Relaxed surfaces of CsSeS3 (P1)

Miller indices refer to the conventional cell with roughly a = 5.3 Å, b = 4.8 Å, c = 12.7 Å, alpha = 90.5°, beta = 97.7°, gamma = 84.5°. A slab's termination, or an adsorbate's site, needn't be the most stable one. Unless it was free, the lattice is the bulk crystal's, which may come from another functional.

A (001) slab (2 Cs, 6 S and 2 Se atoms), relaxed in r2SCAN+rVV10 with the first 4 atoms held:
10
Lattice="4.8115 0 0 0.5094 5.2598 0 0 0 26.5524" pbc="T T F"
S 2.314 3.672 11.495
Se 0.803 0.162 12.433
Se 4.751 4.327 14.046
S 1.422 3.014 15.028
S 1.554 3.238 8.18
Cs 3.532 0.435 8.882
S 1.102 2.739 10.101
S 2.491 4.044 16.476
Cs 4.226 1.21 17.648
S 1.844 3.69 18.371

A (11-1) slab (6 Cs, 18 S and 6 Se atoms), relaxed in r2SCAN+rVV10 with the first 10 atoms held:
30
Lattice="6.7951 0 0 -4.2964 12.7972 0 0 0 25.7213" pbc="T T F"
Se 0.342 2.181 11.837
S 5.181 3.207 11.948
S -1.39 6.611 11.942
Cs 2.002 6.037 12.38
S 0.88 11.092 12.549
S -1.476 4.922 13.096
Cs -2.409 9.935 13.245
S 1.024 9.376 13.661
S 0.83 12.769 13.748
Se 0.32 0.958 13.884
Se 3.379 1.596 8.282
S 1.388 2.55 8.258
S 1.438 5.955 8.266
Cs 4.809 5.304 8.722
S -2.702 10.331 8.831
S 1.333 4.274 9.403
Cs 0.788 9.203 9.583
S -2.58 8.66 10.021
S -2.908 12.013 10.008
Se 3.305 0.309 10.292
Se 4.005 2.993 15.496
S 2.333 7.388 15.572
S 2.056 4.036 15.736
Cs -1.075 6.837 16.026
S -1.937 11.69 16.194
S 2.252 5.772 16.835
Cs 1.561 10.717 16.902
S 2.131 0.609 17.309
S -1.797 10.046 17.378
Se 4.046 1.71 17.492

A (1-10) slab (8 Cs, 24 S and 8 Se atoms), relaxed in r2SCAN+rVV10 with the first 20 atoms held:
40
Lattice="7.4818 0 0 -1.2413 12.5828 0 0 0 28.878" pbc="T T F"
Se 2.361 1.225 11.559
Se 2.866 12.218 11.891
S 3.195 5.688 12.979
Cs -0.235 5.043 13.073
S 3.97 3.822 13.309
S 2.492 2.381 13.438
Cs 5.041 8.775 13.901
S 0.845 10.05 13.851
S 2.347 11.46 13.916
S 1.596 8.145 13.951
Se 5.782 1.531 14.927
Se -1.194 12.524 15.259
S 6.617 5.994 16.348
Cs 3.186 5.349 16.441
S -0.089 4.128 16.677
S 5.914 2.687 16.807
S 4.267 10.356 17.22
S 5.018 8.451 17.319
Cs 0.981 9.081 17.269
S 5.769 11.766 17.285
Se -1.123 12.173 8.646
Se 5.833 1.116 8.823
S -0.002 5.422 9.484
Cs 3.98 4.789 9.742
S 0.632 3.56 9.994
S 5.545 7.886 10.423
Cs 1.452 8.561 10.533
S 6.579 2.342 10.565
S 4.756 9.756 10.615
S 6.224 11.192 10.644
Se 1.83 1.877 18.104
Se 3.413 0.124 18.393
Cs 6.746 5.676 19.786
S 2.691 6.232 19.751
S 2.021 2.935 20.054
S 3.485 4.368 20.052
S 1.599 11.996 20.443
S 0.036 10.674 20.497
Cs 4.206 9.274 20.626
S 0.71 8.752 20.684

A (100) slab (6 Cs, 18 S and 6 Se atoms), relaxed in r2SCAN+rVV10 with the first 10 atoms held:
30
Lattice="4.8115 0 0 0.0823 12.6436 0 0 0 30.3041" pbc="T T F"
Cs 4.29 8.278 13.403
S 1.11 3.39 13.944
S 1.593 5.357 14.265
S 1.504 11.181 14.86
S 2.314 2.127 15.041
S 1.893 7.957 15.904
Se 4.833 12.329 16.03
S 2.557 9.885 16.081
Cs 4.047 5.052 16.744
Se 1.313 1.43 16.901
Cs 3.687 7.217 8.306
S 0.659 2.832 8.525
S 1.155 4.763 9.041
S 1.806 1.519 9.577
S 0.979 10.474 9.589
S 1.363 7.283 10.716
S 2.065 9.212 10.812
Se 4.358 11.691 10.757
Se 0.868 0.811 11.504
Cs 3.56 4.227 11.497
Cs 4.78 9.016 18.673
S 1.671 4.051 19.095
S 2.097 6.023 19.506
S 2.936 2.811 20.141
S 2.278 11.666 20.165
Se 0.587 0.303 21.05
S 2.313 8.502 21.261
S 3.107 10.372 21.524
Cs 4.55 5.896 21.884
Se 1.908 2.039 21.959

A (010) slab (6 Cs, 18 S and 6 Se atoms), relaxed in r2SCAN+rVV10 with the first 10 atoms held:
30
Lattice="5.2844 0 0 -1.6825 12.5315 0 0 0 30.2048" pbc="T T F"
Cs 1.584 4.59 12.979
Se 4.765 0.926 13.24
Se -0.979 11.852 14.512
S 1.628 9.516 14.583
S 3.601 1.918 14.837
S 2.252 7.613 15.019
S 4.242 5.255 15.144
S 2.659 10.922 15.683
S 4.736 3.371 15.775
Cs -0.391 8.259 17.226
Se 4.165 0.954 8.391
Cs 1.156 4.715 8.405
S 1.1 9.459 9.634
Se -1.566 11.88 9.633
S 3.012 1.928 10.017
S 1.868 7.625 10.097
S 3.846 5.203 10.394
S 2.041 10.901 10.743
S 4.213 3.283 11.009
Cs -0.849 8.302 12.35
Cs 2.035 4.516 17.839
Se 5.117 1.042 18.173
Se -0.502 11.932 19.238
S 2.064 9.681 19.462
S 2.647 7.732 19.77
S 4.14 2.037 19.921
S -0.633 5.344 19.87
S 3.26 10.976 20.54
S -0.026 3.569 20.689
Cs 0.034 8.011 21.806

A (11-3) slab (8 Cs, 24 S and 8 Se atoms), relaxed in r2SCAN+rVV10 with the first 18 atoms held:
40
Lattice="6.7951 0 0 -3.5938 16.0598 0 0 0 31.1863" pbc="T T F"
S 2.273 10.057 12.891
Se 4.091 7.044 13.014
Cs 1.887 0.861 13.653
S -0.688 13.367 14.002
S 5.32 0.552 14.278
Cs 2.704 13.055 14.653
S 2.131 3.905 15.414
Se 4.069 6.883 15.394
S -0.911 10.337 15.553
S 2.08 5.943 15.72
S -0.774 12.387 15.797
Se 1.044 9.373 15.921
Cs 5.636 3.19 16.559
S 3.061 15.697 16.908
S 2.274 2.881 17.184
Cs -0.342 15.384 17.559
S -0.916 6.234 18.32
Se 1.022 9.213 18.3
S -1.15 8.792 8.415
Cs 2.221 8.22 8.969
S 5.471 5.594 9.63
Se 0.605 4.652 10.132
S -1.288 7.622 10.063
S 2.421 11.056 11.126
Cs -1.002 10.637 11.766
S 5.216 1.503 12.461
Se 0.418 4.468 12.507
S 5.199 3.552 12.726
S 2.13 8.008 12.653
S -0.976 8.278 18.61
S 2.563 12.827 18.592
Se -2.402 11.585 18.755
S 2.974 14.844 18.771
Cs 2.539 5.615 19.441
S -0.833 5.174 20.054
Se -2.206 11.402 21.118
S 2.437 8.605 21.221
S 2.588 10.623 21.664
Cs -0.863 7.919 22.3
S 2.555 7.39 22.839

A (112) slab (8 Cs, 24 S and 8 Se atoms), relaxed in r2SCAN+rVV10 with the first 20 atoms held:
40
Lattice="6.7951 0 0 -1.9527 15.1857 0 0 0 31.6356" pbc="T T F"
S 0.867 4.422 13.809
S 2.471 13.601 13.768
Se 6.434 1.324 14.035
Cs 4.345 5.711 14.116
S 0.953 6.424 14.226
S -0.381 9.207 14.337
Cs 2.981 9.895 14.451
Se 4.46 14.187 14.573
S -0.525 11.198 14.802
S 4.479 1.956 14.85
S -0.575 11.497 16.841
S 4.616 2.318 16.882
Se 1.435 14.406 17.108
Cs 1.299 3.607 17.189
S 4.702 4.321 17.299
S 3.367 7.103 17.41
Cs -0.065 7.791 17.524
Se 1.413 12.083 17.646
S 3.224 9.095 17.875
S -0.52 15.038 17.924
S -0.461 13.294 8.176
Cs 2.899 13.999 8.393
S 1.348 0.109 8.534
S 0.994 0.496 10.537
Se 2.908 3.404 11.123
S 2.75 11.341 11.191
Cs -0.668 12.009 11.439
Se 2.839 1.085 11.64
S 2.564 13.297 11.729
S 0.904 4.067 11.774
S 3.066 9.388 19.908
S 1.505 0.208 19.961
Cs 4.977 1.405 20.22
Se 4.929 12.37 20.233
S 1.614 2.181 20.45
Se 5 10.047 20.745
S 2.954 12.919 21.105
S 3.071 13.317 23.133
Cs -0.242 14.593 23.299
S 5.138 0.134 23.498

A (11-2) slab (8 Cs, 24 S and 8 Se atoms), relaxed in r2SCAN+rVV10 with the first 12 atoms held:
40
Lattice="6.7951 0 0 -0.5475 14.0347 0 0 0 30.6234" pbc="T T F"
S 5.319 6.666 13.068
S 5.177 0.124 14.263
S 2.358 9.674 14.841
Se 0.32 3.042 14.86
S 5.126 2.055 14.984
Cs 1.34 13.222 15.235
Cs 5.751 9.233 15.413
S 2.135 6.388 15.731
S 4.772 12.791 15.783
Se 4.091 5.369 15.891
S 2.273 8.343 16.394
S 2.131 1.801 17.588
S 1.917 6.403 8.429
Cs 5.286 5.66 8.83
S 1.74 3.028 8.978
Se 3.679 2.001 9.227
S 1.795 4.926 9.81
S 1.07 12.44 10.864
Se 3.547 1.325 11.513
S 5.387 7.991 11.515
S 1.551 0.351 11.55
Cs 4.556 11.525 11.881
Cs 1.955 7.552 12.088
S 5.198 4.707 12.411
S 1.178 11.139 12.45
Se 0.368 3.696 12.567
Se 4.077 4.72 18.177
S 6.078 11.351 18.154
S 2.081 3.733 18.291
Cs 5.71 0.851 18.585
Cs 2.663 10.957 18.712
S 2.326 0.432 19.091
Se 0.669 6.961 19.13
S 5.611 8.181 19.18
S 5.977 10.119 19.792
S 5.526 3.464 20.884
Se 0.803 6.286 21.405
S 5.607 5.36 21.715
Cs 2.226 2.664 21.847
S 5.646 1.969 22.247
